Relaxed crystal structures

CsFe3O6 (P312), relaxed in r2SCAN+U:
{"group": "P312", "cell": {"a": 5.094, "c": 7.15}, "sites": [["Cs", "1d", "1/3", "2/3", 0.5], ["Fe", "1a", 0, 0, 0], ["Fe", "1c", "1/3", "2/3", 0], ["Fe", "1e", "2/3", "1/3", 0], ["O", "6l", 0.3119, 0.0003, 0.1397]]}

Fe3O2(SO4)2 (P-1), relaxed in r2SCAN+U:
{"group": "P-1", "cell": {"a": 5.409, "b": 5.235, "c": 7.295, "alpha": 66.99, "beta": 69.56, "gamma": 92.82}, "sites": [["Fe", "1a", 0, 0, 0], ["Fe", "1h", 0.5, 0.5, 0.5], ["Fe", "1g", 0, 0.5, 0.5], ["S", "2i", 0.4182, 0.1483, 0.224], ["O", "2i", 0.1457, 0.3161, 0.7207], ["O", "2i", 0.3218, 0.8513, 0.4058], ["O", "2i", 0.3421, 0.3499, 0.3217], ["O", "2i", 0.7118, 0.2117, 0.1139], ["O", "2i", 0.2825, 0.1744, 0.0787]]}
